Relaxed structures from a DFT study of these cases:
- bis(tert-butylimido)bis(dimethylamido)molybdenum adsorbed on amorphous MoO3 with 4.1 OH per nm² (a model of molybdenum's native oxide)
- the reaction O-H* + Mo(NtBu)2(NMe2)2 → O-Mo(NtBu)2(NMe2)* + HNMe2 (Mo(NtBu)2(NMe2)2 = bis(tert-butylimido)bis(dimethylamido)molybdenum) on amorphous MoO3 with 4.1 OH per nm² (a model of molybdenum's native oxide)
- the reaction O-H* + Mo(NtBu)2(NMe2)2 → O-Mo(NtBu)(NHtBu)(NMe2)2* (Mo(NtBu)2(NMe2)2 = bis(tert-butylimido)bis(dimethylamido)molybdenum) on amorphous MoO3 with 4.1 OH per nm² (a model of molybdenum's native oxide)
- the reaction Mo(NtBu)2(NMe2)2 → Mo(NtBu)2(NMe2)* + NMe2* (Mo(NtBu)2(NMe2)2 = bis(tert-butylimido)bis(dimethylamido)molybdenum) on amorphous MoO3 with 4.1 OH per nm² (a model of molybdenum's native oxide)

They can include metastable forms and reference structures, such as a clean host or a free molecule. Learned potentials proposed many of the starting structures, and made any amorphous part.

A slab (C12H36Mo25N4O75), relaxed in r2SCAN+rVV10 with the first 43 atoms held:
152
Lattice="13 0 0 -6.5 11.2583 0 0 0 35" pbc="T T F"
O -2.15 4.494 6
O -0.95 9.185 7.228
O 8.567 1.091 7.396
Mo -2.117 4.834 7.626
O -1.539 6.527 7.747
O 6.435 5.624 7.984
O 9.152 5.327 8.115
O -0.499 4.086 8.322
O 10.257 3.019 8.43
O 5.812 8.746 8.506
O 2.169 2.164 8.592
O 3.189 4.625 8.637
Mo -1.074 8.255 8.609
O 0.763 7.199 8.722
Mo 8.962 1.84 8.828
O 2.924 8.847 8.979
O 7.749 3.328 9.081
Mo 7.602 5.463 9.164
O -2.623 8.65 9.317
O 4.824 2.537 9.488
Mo 2.947 3.269 9.6
O 0.022 9.267 9.84
O 9.829 0.616 9.915
O -0.38 1.605 9.936
O 7.693 7.056 9.885
Mo 1.635 8.255 9.87
Mo -0.29 3.282 9.985
O -5.095 9.765 10.029
O 7.378 1.193 10.089
Mo 6.277 8.704 10.109
O -2.503 11.09 10.23
Mo 6.331 2.698 10.397
O 1.331 3.843 10.587
O 6.424 4.612 10.554
O -1.199 6.78 10.633
O 5.244 7.024 10.683
O 5.21 9.742 10.908
Mo -3.538 9.984 10.949
O 9.081 5.018 10.977
O -1.529 3.874 11.064
O 2.178 7.141 11.236
O 3.85 4.557 11.278
O 2.118 9.838 11.312
O 3.046 2.054 11.454
Mo 9.029 0.25 11.625
O 9.089 2.449 11.694
Mo 4.907 5.762 11.891
O -2.72 8.583 11.976
O 5.97 2.435 12.053
Mo 9.681 4.038 12.27
Mo -1.51 7.233 12.257
O 7.135 8.271 12.376
O -4.082 10.897 12.351
O 10.333 0.195 12.665
O 0.154 7.756 12.755
O 7.556 0.519 12.85
O -2.13 5.743 12.941
O 0.851 2.004 13.01
Mo 2.771 1.694 13.135
O 6.11 5.147 13.111
O 3.898 6.672 13.084
Mo 1.949 7.084 13.201
O 11.103 3.077 13.505
O 4.547 0.746 13.624
O 8.609 4.388 13.6
O 1.457 5.608 13.846
O 3.299 3.105 13.883
Mo 6.294 1.163 13.992
Mo 7.083 8.376 14.11
Mo -0.514 2.244 14.236
O -1.874 8.023 14.447
O 2.183 8.231 14.458
O 6.591 2.823 14.627
O 5.663 9.257 14.66
O -4.498 9.158 14.764
O 11.975 0.72 14.935
O 2.15 0.771 14.922
Mo 6.781 4.748 14.903
O 7.198 6.72 14.88
H -2.232 10.743 14.947
H 2.831 9.514 15.023
O 6.568 0.195 15.338
O 3.307 10.324 15.385
O 0.082 3.234 15.489
H -0.829 4.643 15.843
O 5.394 4.89 15.817
O -2.463 10.382 15.828
H 3.173 6.207 15.907
H 8.564 6.846 15.909
Mo -2.437 8.37 16.038
O -1.538 5.286 16.077
O 8.112 4.584 16.212
Mo 4.877 10.418 16.288
H 3.058 3.855 16.424
O -3.578 6.847 16.394
Mo -4.379 11.054 16.42
H 1.545 6.325 16.591
O -6.101 10.643 16.643
O 10.286 2.891 16.721
Mo 9.918 4.568 16.848
C 2.615 6.4 16.831
O -1.142 8.112 17.057
H 10.723 1.414 17.207
H 2.839 7.404 17.179
O 4.863 9.047 17.257
H 1.564 3.942 17.356
C 2.653 4.065 17.422
O -3.814 9.305 17.386
O 10.95 0.476 17.48
O 2.467 0.89 17.643
N 2.981 5.416 17.823
H -4.517 8.764 17.762
H 7.145 6.528 17.926
H 3.045 3.339 18.13
H 6.9 4.067 18.408
O 9.884 4.911 18.497
H 2.358 9.48 18.506
C 6.744 6.716 18.934
H 6.215 7.668 18.932
H 1.103 8.474 19.248
N 5.854 5.645 19.323
C 6.521 4.36 19.395
C 1.876 9.217 19.449
Mo 3.892 5.825 19.516
H 7.605 6.765 19.616
H 5.832 3.593 19.747
H 4.502 9.953 19.723
N 3.498 7.496 19.869
H 1.403 10.114 19.855
H 7.383 4.41 20.072
H 0.921 3.507 20.255
C 2.907 8.673 20.447
H 2.901 1.972 20.62
N 3.313 4.596 20.632
C 4.019 9.706 20.669
H 3.601 10.621 21.093
C 1.082 3.935 21.246
H 0.74 4.97 21.236
H 4.77 9.313 21.357
C 3.048 2.411 21.608
C 2.569 3.868 21.621
H 1.452 7.576 21.616
C 2.231 8.324 21.774
H 4.109 2.359 21.858
H 0.487 3.373 21.969
H 1.776 9.214 22.216
H 2.49 1.822 22.338
H 2.962 7.92 22.477
C 2.797 4.493 23.001
H 2.45 5.527 23.009
H 3.859 4.481 23.252
H 2.251 3.933 23.763

A slab (C12H36Mo25N4O75), relaxed in r2SCAN+rVV10 with the first 43 atoms held:
152
Lattice="13 0 0 -6.5 11.2583 0 0 0 35" pbc="T T F"
O -2.15 4.494 6
O -0.95 9.185 7.228
O 8.567 1.091 7.396
Mo -2.117 4.834 7.626
O -1.539 6.527 7.747
O 6.435 5.624 7.984
O 9.152 5.327 8.115
O -0.499 4.086 8.322
O 10.257 3.019 8.43
O 5.812 8.746 8.506
O 2.169 2.164 8.592
O 3.189 4.625 8.637
Mo -1.074 8.255 8.609
O 0.763 7.199 8.722
Mo 8.962 1.84 8.828
O 2.924 8.847 8.979
O 7.749 3.328 9.081
Mo 7.602 5.463 9.164
O -2.623 8.65 9.317
O 4.824 2.537 9.488
Mo 2.947 3.269 9.6
O 0.022 9.267 9.84
O 9.829 0.616 9.915
O -0.38 1.605 9.936
O 7.693 7.056 9.885
Mo 1.635 8.255 9.87
Mo -0.29 3.282 9.985
O -5.095 9.765 10.029
O 7.378 1.193 10.089
Mo 6.277 8.704 10.109
O -2.503 11.09 10.23
Mo 6.331 2.698 10.397
O 1.331 3.843 10.587
O 6.424 4.612 10.554
O -1.199 6.78 10.633
O 5.244 7.024 10.683
O 5.21 9.742 10.908
Mo -3.538 9.984 10.949
O 9.081 5.018 10.977
O -1.529 3.874 11.064
O 2.178 7.141 11.236
O 3.85 4.557 11.278
O 2.118 9.838 11.312
O 3.005 2.049 11.42
Mo 9.035 0.25 11.627
O 9.093 2.442 11.684
Mo 4.897 5.771 11.898
O -2.728 8.567 11.993
O 6.003 2.459 12.061
Mo 9.68 4.033 12.269
Mo -1.515 7.222 12.261
O -4.098 10.889 12.34
O 7.091 8.305 12.449
O 10.332 0.182 12.677
O 0.142 7.797 12.739
O 7.57 0.518 12.878
O -2.114 5.708 12.925
Mo 2.747 1.701 13.108
O 0.818 1.901 13.059
O 6.109 5.164 13.112
O 3.893 6.69 13.082
Mo 1.967 7.225 13.199
O 4.565 0.826 13.452
O 11.074 3.017 13.513
O 8.603 4.371 13.599
O 3.225 3.14 13.838
Mo 6.251 1.173 13.942
O 1.489 5.849 14.045
Mo 7.151 8.366 14.184
Mo -0.57 2.152 14.263
O 2.28 8.524 14.273
O -1.856 7.862 14.503
O 6.556 2.808 14.62
O -4.398 9.136 14.774
O 2.362 0.725 14.899
Mo 6.776 4.733 14.901
O 7.269 6.685 14.902
O 5.776 9.225 14.885
O 11.931 0.643 14.994
H 3.013 9.498 15.215
O 6.382 0.17 15.328
O 0.047 3.137 15.511
H -1.415 10.682 15.737
O 5.378 4.906 15.793
H -0.878 4.516 15.857
H 2.745 4.583 15.858
O 3.482 10.092 15.874
H 8.573 6.767 15.988
O -2.273 10.215 15.96
O -1.575 5.166 16.105
H 3.568 6.91 16.063
Mo -2.378 8.227 16.106
O 8.082 4.51 16.232
Mo -4.13 11.04 16.407
O -3.577 6.751 16.486
H 1.203 5.03 16.581
Mo 5.131 10.402 16.553
O 10.241 2.777 16.713
H 1.951 7.317 16.659
O -5.883 10.794 16.668
C 2.223 4.704 16.814
Mo 9.88 4.454 16.878
C 2.952 6.991 16.969
O -1.073 7.914 17.1
H 10.851 1.409 17.302
H 2.186 3.743 17.325
O -3.801 9.218 17.382
O 2.838 0.889 17.579
N 2.872 5.707 17.626
H 3.393 7.733 17.628
O 11.201 0.536 17.654
H -4.582 8.726 17.66
O 5.351 9.144 17.651
H 5.891 3.031 17.815
H 7.002 5.242 18.295
O 9.86 4.758 18.536
H 4.531 2.538 18.846
C 5.483 3.066 18.836
H 0.781 2.265 18.894
H -0.099 4.625 19.104
N 5.32 4.438 19.265
C 6.563 5.176 19.3
Mo 3.532 5.28 19.417
H 3.123 9.313 19.439
H 6.192 2.541 19.489
H 6.399 6.182 19.682
H 7.301 4.664 19.931
H 1.635 8.493 19.948
C 0.889 2.204 19.978
N 2.336 4.139 20.025
H 1.73 1.545 20.199
C -0.035 4.529 20.189
N 3.68 6.825 20.233
C 2.561 8.952 20.301
H -0.023 1.766 20.39
C 1.123 3.598 20.575
H -0.983 4.128 20.553
H 0.115 5.523 20.613
H 5.279 8.893 20.63
H 2.312 9.806 20.934
C 3.393 7.938 21.098
C 4.727 8.571 21.514
H 1.666 7.017 22.022
C 1.255 3.512 22.099
H 5.334 7.851 22.066
H 4.549 9.439 22.152
C 2.616 7.459 22.326
H 2.089 2.864 22.372
H 0.339 3.103 22.531
H 1.431 4.502 22.521
H 3.19 6.706 22.868
H 2.413 8.295 22.998

A slab (C12H36Mo25N4O75), relaxed in r2SCAN+rVV10 with the first 43 atoms held:
152
Lattice="13 0 0 -6.5 11.2583 0 0 0 35" pbc="T T F"
O -2.15 4.494 6
O -0.95 9.185 7.228
O 8.567 1.091 7.396
Mo -2.117 4.834 7.626
O -1.539 6.527 7.747
O 6.435 5.624 7.984
O 9.152 5.327 8.115
O -0.499 4.086 8.322
O 10.257 3.019 8.43
O 5.812 8.746 8.506
O 2.169 2.164 8.592
O 3.189 4.625 8.637
Mo -1.074 8.255 8.609
O 0.763 7.199 8.722
Mo 8.962 1.84 8.828
O 2.924 8.847 8.979
O 7.749 3.328 9.081
Mo 7.602 5.463 9.164
O -2.623 8.65 9.317
O 4.824 2.537 9.488
Mo 2.947 3.269 9.6
O 0.022 9.267 9.84
O 9.829 0.616 9.915
O -0.38 1.605 9.936
O 7.693 7.056 9.885
Mo 1.635 8.255 9.87
Mo -0.29 3.282 9.985
O -5.095 9.765 10.029
O 7.378 1.193 10.089
Mo 6.277 8.704 10.109
O -2.503 11.09 10.23
Mo 6.331 2.698 10.397
O 1.331 3.843 10.587
O 6.424 4.612 10.554
O -1.199 6.78 10.633
O 5.244 7.024 10.683
O 5.21 9.742 10.908
Mo -3.538 9.984 10.949
O 9.081 5.018 10.977
O -1.529 3.874 11.064
O 2.178 7.141 11.236
O 3.85 4.557 11.278
O 2.118 9.838 11.312
O 3.035 2.049 11.436
Mo 9.031 0.248 11.623
O 9.114 2.433 11.684
Mo 4.91 5.76 11.895
O -2.695 8.604 11.99
O 5.973 2.441 12.055
Mo 9.677 4.031 12.26
Mo -1.515 7.23 12.256
O -4.086 10.903 12.345
O 7.161 8.304 12.381
O 10.33 0.189 12.668
O 7.547 0.523 12.845
O 0.14 7.719 12.802
O -2.16 5.74 12.91
O 0.849 2.04 13.015
Mo 2.757 1.706 13.121
O 6.111 5.151 13.105
O 3.903 6.676 13.078
Mo 1.95 7.024 13.215
O 4.555 0.733 13.603
O 11.099 3.164 13.602
O 8.575 4.357 13.565
O 1.471 5.517 13.782
O 3.334 3.101 13.855
Mo 6.282 1.165 13.981
Mo 7.103 8.38 14.117
Mo -0.514 2.224 14.268
O -1.986 7.973 14.515
O 2.166 8.103 14.532
O 6.558 2.836 14.628
O 5.676 9.245 14.676
H -2.114 4.455 14.827
O 7.235 6.714 14.844
O -4.507 9.176 14.815
O 11.91 0.687 14.892
O 2.145 0.785 14.881
Mo 6.819 4.733 14.93
H -2.253 10.755 14.954
H 2.827 9.397 15.079
O 6.573 0.218 15.335
O 3.295 10.23 15.396
O 0.07 3.087 15.586
O -2.203 5.076 15.576
O 5.414 4.943 15.813
O -2.482 10.422 15.845
H 8.539 6.845 16.012
Mo -2.522 8.408 16.093
O 8.086 4.597 16.163
Mo 4.867 10.398 16.286
Mo -4.392 11.141 16.426
O -3.694 6.953 16.619
O -6.118 10.746 16.646
O -1.223 8.141 17.106
Mo 9.958 4.687 17.18
O 10.189 3.001 17.318
O 4.932 9.041 17.265
H 10.68 1.398 17.353
O 10.881 0.435 17.479
O -3.851 9.434 17.452
O 2.466 1.025 17.596
H -4.587 8.912 17.787
H 6.981 3.472 18.058
H 6.928 5.964 18.085
O -2.046 5.458 18.36
H -0.176 2.863 18.58
N 8.499 4.74 18.831
H 8.276 2.644 18.946
C 7.654 3.539 18.919
C 7.636 5.93 18.922
H 8.242 6.834 18.921
H 12.109 1.453 19.382
C -0.154 2.25 19.483
H -0.599 7.686 19.489
H 0.838 1.803 19.565
H 7.047 3.582 19.827
H -2.8 8.932 19.759
H 7.054 5.896 19.85
H 0.586 4.846 19.982
Mo 10.018 4.931 20.451
N -1.765 3.678 20.575
C -0.463 7.802 20.564
C -0.453 3.101 20.722
H 0.021 8.763 20.754
C -2.682 8.934 20.844
C 0.594 4.205 20.865
N -2.51 6.538 20.944
H 0.191 7.007 20.92
H 1.59 3.77 20.971
H -2.214 9.877 21.132
C -1.813 7.75 21.285
H -3.669 8.88 21.308
H 9.184 2.379 21.73
H 0.381 4.817 21.744
N 8.746 4.426 21.846
H 11.783 1.428 21.876
C -0.469 2.216 21.975
H 0.509 1.751 22.115
H 7.52 2.751 22.221
C 8.569 3.064 22.31
H 8.167 6.386 22.305
H 6.896 5.169 22.536
C 7.973 5.367 22.63
C -1.609 7.775 22.804
H -0.704 2.812 22.859
H -1.022 6.912 23.119
H -1.081 8.685 23.097
H -2.57 7.748 23.321
H 8.848 2.98 23.369
H 8.227 5.28 23.696

A slab (C12H36Mo25N4O75), relaxed in r2SCAN+rVV10 with the first 43 atoms held:
152
Lattice="13 0 0 -6.5 11.2583 0 0 0 35" pbc="T T F"
O -2.15 4.494 6
O -0.95 9.185 7.228
O 8.567 1.091 7.396
Mo -2.117 4.834 7.626
O -1.539 6.527 7.747
O 6.435 5.624 7.984
O 9.152 5.327 8.115
O -0.499 4.086 8.322
O 10.257 3.019 8.43
O 5.812 8.746 8.506
O 2.169 2.164 8.592
O 3.189 4.625 8.637
Mo -1.074 8.255 8.609
O 0.763 7.199 8.722
Mo 8.962 1.84 8.828
O 2.924 8.847 8.979
O 7.749 3.328 9.081
Mo 7.602 5.463 9.164
O -2.623 8.65 9.317
O 4.824 2.537 9.488
Mo 2.947 3.269 9.6
O 0.022 9.267 9.84
O 9.829 0.616 9.915
O -0.38 1.605 9.936
O 7.693 7.056 9.885
Mo 1.635 8.255 9.87
Mo -0.29 3.282 9.985
O -5.095 9.765 10.029
O 7.378 1.193 10.089
Mo 6.277 8.704 10.109
O -2.503 11.09 10.23
Mo 6.331 2.698 10.397
O 1.331 3.843 10.587
O 6.424 4.612 10.554
O -1.199 6.78 10.633
O 5.244 7.024 10.683
O 5.21 9.742 10.908
Mo -3.538 9.984 10.949
O 9.081 5.018 10.977
O -1.529 3.874 11.064
O 2.178 7.141 11.236
O 3.85 4.557 11.278
O 2.118 9.838 11.312
O 3.047 2.056 11.452
Mo 9.023 0.251 11.623
O 9.075 2.452 11.695
Mo 4.91 5.761 11.888
O 5.96 2.425 12.05
O -2.711 8.59 11.975
Mo 9.678 4.037 12.268
Mo -1.505 7.235 12.258
O -4.088 10.896 12.349
O 7.128 8.267 12.38
O 10.334 0.204 12.654
O 0.159 7.737 12.771
O 7.549 0.505 12.856
O -2.135 5.75 12.942
O 0.831 1.998 12.971
Mo 2.754 1.691 13.128
O 6.115 5.148 13.107
O 3.907 6.674 13.082
Mo 1.961 7.068 13.217
O 11.093 3.085 13.493
O 4.527 0.756 13.631
O 8.607 4.397 13.597
O 3.259 3.1 13.892
O 1.474 5.587 13.854
Mo 6.283 1.169 13.982
Mo 7.062 8.377 14.113
Mo -0.516 2.253 14.21
O -1.887 8.05 14.447
O 2.189 8.196 14.489
O 6.614 2.824 14.596
O 5.636 9.256 14.651
O -4.522 9.163 14.776
O 11.971 0.739 14.926
O 2.088 0.761 14.902
Mo 6.796 4.749 14.895
O 7.175 6.725 14.889
H 2.804 9.539 14.997
H -2.261 10.785 14.955
O 3.277 10.373 15.301
O 6.543 0.229 15.356
O 0.103 3.258 15.442
H -0.8 4.689 15.822
O 5.406 4.85 15.81
O -2.5 10.415 15.832
H 8.55 6.863 15.96
Mo -2.454 8.402 16.035
O -1.512 5.322 16.073
H 2.287 4.515 16.247
O 8.14 4.609 16.192
Mo 4.819 10.433 16.259
O -3.574 6.865 16.406
Mo -4.439 11.05 16.404
O 6.844 10.618 16.641
O 10.314 2.912 16.657
Mo 9.943 4.586 16.823
H 6.63 1.842 17.149
H 3.428 5.56 17.114
O -1.156 8.168 17.055
H 10.707 1.445 17.152
C 2.478 5.039 17.193
O 4.726 9.067 17.223
H 1.669 5.771 17.327
O 10.9 0.502 17.44
O -3.842 9.323 17.388
O 2.391 0.904 17.617
H 0.78 3.056 17.684
H 5.999 6.918 17.715
H 6.677 3.495 17.823
H -4.537 8.762 17.751
H 5.142 0.207 18.129
C 6.56 2.444 18.066
N 2.492 4.102 18.299
H 7.417 6.085 18.405
O 9.905 4.888 18.481
C 1.178 3.557 18.573
C 6.615 6.796 18.606
H 7.398 2.134 18.708
N 5.297 2.21 18.727
H 0.482 4.37 18.828
H 7.054 7.766 18.864
C 5.103 0.811 19.045
H 4.041 7.537 19.29
H 1.217 2.845 19.393
Mo 4.103 3.663 19.375
N 5.092 5.106 19.402
H 4.144 0.65 19.531
H 5.907 0.455 19.705
C 5.762 6.317 19.793
C 4.697 7.363 20.142
H 5.171 8.31 20.411
H 7.395 5.267 20.756
N 3.488 3.134 20.93
C 6.668 6.045 20.996
H 4.097 7.016 20.984
H 7.212 6.953 21.268
H 6.076 5.724 21.852
H 1.144 2.462 21.979
H 3.074 0.857 22.225
H 1.398 4.202 22.186
C 3.212 3.02 22.335
C 1.703 3.215 22.536
H 4.692 1.46 22.616
C 3.625 1.613 22.785
H 3.725 5.076 22.775
H 5.064 3.934 22.977
C 3.992 4.075 23.12
H 1.451 3.124 23.594
H 3.418 1.481 23.849
H 3.769 4.001 24.186

A slab (C12H36Mo25N4O75), relaxed in r2SCAN+rVV10 with the first 43 atoms held:
152
Lattice="13 0 0 -6.5 11.2583 0 0 0 35" pbc="T T F"
O -2.15 4.494 6
O -0.95 9.185 7.228
O 8.567 1.091 7.396
Mo -2.117 4.834 7.626
O -1.539 6.527 7.747
O 6.435 5.624 7.984
O 9.152 5.327 8.115
O -0.499 4.086 8.322
O 10.257 3.019 8.43
O 5.812 8.746 8.506
O 2.169 2.164 8.592
O 3.189 4.625 8.637
Mo -1.074 8.255 8.609
O 0.763 7.199 8.722
Mo 8.962 1.84 8.828
O 2.924 8.847 8.979
O 7.749 3.328 9.081
Mo 7.602 5.463 9.164
O -2.623 8.65 9.317
O 4.824 2.537 9.488
Mo 2.947 3.269 9.6
O 0.022 9.267 9.84
O 9.829 0.616 9.915
O -0.38 1.605 9.936
O 7.693 7.056 9.885
Mo 1.635 8.255 9.87
Mo -0.29 3.282 9.985
O -5.095 9.765 10.029
O 7.378 1.193 10.089
Mo 6.277 8.704 10.109
O -2.503 11.09 10.23
Mo 6.331 2.698 10.397
O 1.331 3.843 10.587
O 6.424 4.612 10.554
O -1.199 6.78 10.633
O 5.244 7.024 10.683
O 5.21 9.742 10.908
Mo -3.538 9.984 10.949
O 9.081 5.018 10.977
O -1.529 3.874 11.064
O 2.178 7.141 11.236
O 3.85 4.557 11.278
O 2.118 9.838 11.312
O 3.046 2.052 11.449
Mo 9.025 0.251 11.623
O 9.082 2.452 11.704
Mo 4.908 5.761 11.885
O -2.708 8.593 11.978
O 5.967 2.432 12.052
Mo 9.678 4.041 12.275
Mo -1.504 7.236 12.257
O -4.087 10.899 12.349
O 7.148 8.258 12.358
O 10.331 0.199 12.659
O 0.162 7.737 12.769
O 7.548 0.513 12.854
O -2.136 5.752 12.939
O 0.856 2.036 13.008
Mo 2.769 1.695 13.131
O 6.123 5.142 13.095
O 3.907 6.668 13.08
Mo 1.951 7.044 13.213
O 11.11 3.101 13.504
O 4.55 0.732 13.625
O 8.616 4.397 13.612
O 1.463 5.549 13.807
O 3.323 3.094 13.877
Mo 6.289 1.164 13.992
Mo 7.079 8.376 14.089
Mo -0.509 2.267 14.236
O -1.877 8.029 14.453
O 2.177 8.143 14.511
O 6.578 2.833 14.618
O 5.663 9.284 14.612
O -4.5 9.144 14.755
O 11.968 0.732 14.903
O 2.133 0.767 14.903
Mo 6.738 4.749 14.897
O 7.156 6.728 14.873
H 2.806 9.463 15.009
H -2.247 10.749 14.95
O 3.282 10.301 15.307
O 6.578 0.223 15.356
O 0.075 3.239 15.508
H -0.845 4.67 15.842
O 5.334 4.896 15.773
O -2.482 10.388 15.831
H 8.514 6.86 15.913
Mo -2.469 8.376 16.032
O -1.569 5.304 16.052
O 8.051 4.601 16.215
Mo 4.847 10.41 16.221
O -3.617 6.85 16.376
Mo -4.403 11.067 16.414
O 10.242 2.911 16.648
O -6.128 10.665 16.633
Mo 9.876 4.588 16.798
H 10.675 1.418 17.096
O -1.195 8.116 17.075
O 4.834 9.054 17.205
O 10.889 0.483 17.392
O -3.853 9.316 17.38
H 7.882 1.541 17.549
O 2.444 0.913 17.625
H -4.563 8.783 17.752
H 0.09 2.594 17.989
H 7.102 3.714 18.512
O 9.846 4.91 18.454
H 8.785 0.454 18.618
C 8.047 1.252 18.598
H -0.36 4.898 18.839
H 7.09 0.868 18.977
H -0.408 1.223 18.998
C -0.089 2.262 19.021
N 8.488 2.386 19.383
H 0.873 2.334 19.547
C 7.449 3.391 19.502
N -1.083 3.098 19.663
H 3.872 9.666 19.663
C -0.605 4.46 19.815
H 5.567 10.13 19.829
H 6.579 2.972 20.028
H 7.811 4.26 20.044
H -1.355 5.085 20.29
Mo 10.198 2.446 20.426
H 0.314 4.468 20.418
C 4.689 9.782 20.376
N 10.53 0.787 20.846
H 4.911 8.806 20.812
H 2.221 10.208 21.512
C 4.309 10.784 21.473
N 9.877 3.483 21.803
H 12.856 0.072 21.925
C 3.053 10.306 22.21
C 5.474 10.963 22.452
H 9.043 5.854 22.624
H 3.237 9.334 22.673
H 7.745 4.677 22.88
H 5.72 10.009 22.924
H 2.773 11.018 22.987
H -1.546 5.2 23.067
H 11.712 0.423 23.23
C 9.738 3.876 23.179
C 8.716 5.018 23.244
H 8.309 2.317 23.643
H -1.161 3.557 23.601
C -1.894 4.362 23.673
H 9.992 1.881 23.975
C 9.262 2.691 24.021
H 8.6 5.366 24.272
H -1.961 4.687 24.714
H 9.134 2.988 25.064

A slab (C12H36Mo25N4O75), relaxed in r2SCAN+rVV10 with the first 43 atoms held:
152
Lattice="13 0 0 -6.5 11.2583 0 0 0 35" pbc="T T F"
O -2.15 4.494 6
O -0.95 9.185 7.228
O 8.567 1.091 7.396
Mo -2.117 4.834 7.626
O -1.539 6.527 7.747
O 6.435 5.624 7.984
O 9.152 5.327 8.115
O -0.499 4.086 8.322
O 10.257 3.019 8.43
O 5.812 8.746 8.506
O 2.169 2.164 8.592
O 3.189 4.625 8.637
Mo -1.074 8.255 8.609
O 0.763 7.199 8.722
Mo 8.962 1.84 8.828
O 2.924 8.847 8.979
O 7.749 3.328 9.081
Mo 7.602 5.463 9.164
O -2.623 8.65 9.317
O 4.824 2.537 9.488
Mo 2.947 3.269 9.6
O 0.022 9.267 9.84
O 9.829 0.616 9.915
O -0.38 1.605 9.936
O 7.693 7.056 9.885
Mo 1.635 8.255 9.87
Mo -0.29 3.282 9.985
O -5.095 9.765 10.029
O 7.378 1.193 10.089
Mo 6.277 8.704 10.109
O -2.503 11.09 10.23
Mo 6.331 2.698 10.397
O 1.331 3.843 10.587
O 6.424 4.612 10.554
O -1.199 6.78 10.633
O 5.244 7.024 10.683
O 5.21 9.742 10.908
Mo -3.538 9.984 10.949
O 9.081 5.018 10.977
O -1.529 3.874 11.064
O 2.178 7.141 11.236
O 3.85 4.557 11.278
O 2.118 9.838 11.312
O 3.04 2.055 11.452
Mo 9.027 0.25 11.625
O 9.09 2.45 11.698
Mo 4.912 5.759 11.884
O -2.704 8.593 11.978
O 5.967 2.434 12.052
Mo 9.678 4.04 12.274
Mo -1.504 7.232 12.258
O -4.089 10.898 12.349
O 7.138 8.274 12.368
O 10.331 0.196 12.664
O 0.163 7.728 12.773
O 7.551 0.519 12.85
O -2.136 5.746 12.938
O 0.846 2.016 13.021
Mo 2.763 1.692 13.132
O 6.128 5.145 13.088
O 3.908 6.667 13.084
Mo 1.957 7.03 13.208
O 11.103 3.089 13.517
O 4.54 0.736 13.617
O 8.607 4.387 13.606
O 1.466 5.519 13.768
O 3.303 3.095 13.886
Mo 6.284 1.157 13.99
Mo 7.078 8.376 14.101
Mo -0.52 2.249 14.25
O -1.882 8.012 14.448
O 2.166 8.102 14.534
O 6.571 2.82 14.627
O 5.663 9.266 14.653
O -4.501 9.15 14.768
O 11.949 0.722 14.93
O 2.134 0.764 14.913
Mo 6.752 4.743 14.89
O 7.18 6.722 14.864
H -2.249 10.732 14.934
H 2.815 9.44 15.054
O 6.558 0.189 15.334
O 3.288 10.272 15.359
O 0.067 3.224 15.521
O 5.34 4.917 15.751
O -2.48 10.373 15.817
H -0.883 4.619 15.896
H 8.517 6.847 15.903
Mo -2.475 8.365 16.026
O -1.599 5.269 16.084
H 1.23 5.718 16.133
O 8.059 4.585 16.221
Mo 4.852 10.402 16.272
O -3.621 6.85 16.381
Mo -4.395 11.047 16.41
H 2.555 3.749 16.489
O -6.12 10.66 16.649
O 10.231 2.899 16.8
Mo 9.853 4.578 16.87
O -1.198 8.118 17.075
H 10.681 1.41 17.181
C 1.362 6.019 17.178
H 2.23 6.696 17.206
O 4.852 9.046 17.256
O -3.839 9.305 17.386
O 10.909 0.469 17.451
C 2.732 4.074 17.522
H 3.645 4.683 17.523
H 0.48 6.553 17.515
O 2.488 0.875 17.63
H -4.544 8.766 17.76
N 1.612 4.855 17.998
H 2.892 3.192 18.14
O 9.804 4.978 18.507
H -0.07 0.887 19.188
H 0.337 8.354 19.423
H 10.817 2.103 19.549
H -2.047 7.542 19.482
H 1.443 1.615 19.749
Mo 0.86 4.477 19.789
C 0.376 1.539 19.95
N -0.256 2.841 19.927
C 11.335 2.774 20.246
H -2.12 3.758 20.193
H 4.846 3.924 20.226
N -0.132 5.848 20.204
C 0.418 8.18 20.497
C -1.962 7.375 20.556
H 1.454 7.932 20.735
N 2.263 4.25 20.826
H -2.627 6.554 20.827
H 0.232 1.059 20.929
C -0.513 7.04 20.924
H 4.225 2.476 21.031
H 4.057 6.224 20.962
H 0.148 9.101 21.018
H -2.28 8.279 21.081
C 4.526 3.514 21.184
H 11.194 2.36 21.256
C 3.357 4.331 21.749
H 5.374 3.535 21.872
C 3.775 5.795 21.925
H 2.951 6.379 22.335
C -0.391 6.778 22.427
H 4.628 5.868 22.604
H -1.041 5.952 22.722
H 0.637 6.517 22.683
H 2.591 2.706 22.964
H -0.679 7.667 22.991
C 2.902 3.744 23.091
H 2.058 4.312 23.486
H 3.72 3.779 23.814
